Relaxed crystal structures

YTaSi2 (R-3m), relaxed in r2SCAN:
{"group": "R-3m", "cell": {"a": 3.826, "c": 19.079}, "sites": [["Y", "3a", 0, 0, 0], ["Ta", "3b", 0, 0, 0.5], ["Si", "6c", 0, 0, 0.2388]]}

YTaN2 (Pnma), relaxed in PBEsol:
{"group": "Pnma", "cell": {"a": 5.619, "b": 3.218, "c": 10.845}, "sites": [["Y", "4c", 0.0889, 0.25, 0.137], ["Ta", "4c", 0.4156, 0.25, 0.889], ["N", "4c", 0.1598, 0.25, 0.7555], ["N", "4c", 0.2435, 0.25, 0.494]]}
